Relaxed crystal structures

Ag11GaMoAs3Se16 (Pm), relaxed in r2SCAN+rVV10:
{"group": "Pm", "cell": {"a": 10.123, "b": 7.812, "c": 10.198, "beta": 94.69}, "sites": [["Mo", "1a", 0.5473, 0, 0.3371], ["Ga", "1b", 0.518, 0.5, 0.3667], ["Ag", "1a", 0.0629, 0, 0.9135], ["Ag", "1b", 0.6699, 0.5, 0.7729], ["Ag", "1b", 0.1344, 0.5, 0.3316], ["Ag", "2c", 0.3703, 0.2992, 0.0026], ["Ag", "2c", 0.8068, 0.1902, 0.5465], ["Ag", "2c", 0.816, 0.2933, 0.0951], ["Ag", "2c", 0.2608, 0.3047, 0.5605], ["As", "1a", 0.5992, 0, 0.7953], ["As", "1a", 0.1249, 0, 0.2986], ["As", "1b", 0.0495, 0.5, 0.8432], ["Se", "1a", 0.4105, 0, 0.1501], ["Se", "1a", 0.8266, 0, 0.7505], ["Se", "1b", 0.4658, 0.5, 0.5873], ["Se", "1b", 0.0089, 0.5, 0.0783], ["Se", "1a", 0.4043, 0, 0.4991], ["Se", "1a", 0.9435, 0, 0.1258], ["Se", "1b", 0.3433, 0.5, 0.2005], ["Se", "1b", 0.8875, 0.5, 0.6585], ["Se", "2c", 0.6092, 0.2519, 0.9337], ["Se", "2c", 0.0412, 0.2253, 0.4272], ["Se", "2c", 0.6745, 0.2635, 0.3267], ["Se", "2c", 0.1867, 0.2572, 0.8146]]}

Ag12TcAs3Se16 (Cm), relaxed in r2SCAN+rVV10:
{"group": "Cm", "cell": {"a": 13.353, "b": 16.01, "c": 9.934, "beta": 132.12}, "sites": [["Tc", "2a", 0.6026, 0, 0.8006], ["As", "2a", 0.1024, 0, 0.8068], ["As", "4b", 0.5509, 0.2501, 0.1988], ["Ag", "2a", 0.0801, 0, 0.1705], ["Ag", "2a", 0.5795, 0, 0.139], ["Ag", "4b", 0.666, 0.252, 0.8315], ["Ag", "4b", 0.3291, 0.1044, 0.2822], ["Ag", "4b", 0.8211, 0.1027, 0.2767], ["Ag", "4b", 0.7977, 0.1503, 0.7171], ["Ag", "4b", 0.2955, 0.1495, 0.7248], ["Se", "2a", 0.329, 0, 0.0829], ["Se", "2a", 0.8267, 0, 0.0816], ["Se", "4b", 0.5, 0.2488, 0.9203], ["Se", "2a", 0.4211, 0, 0.7901], ["Se", "2a", 0.9322, 0, 0.8186], ["Se", "4b", 0.3665, 0.2527, 0.1822], ["Se", "4b", 0.5697, 0.1172, 0.6336], ["Se", "4b", 0.0636, 0.1157, 0.6294], ["Se", "4b", 0.677, 0.1291, 0.363], ["Se", "4b", 0.1891, 0.1342, 0.3735]]}
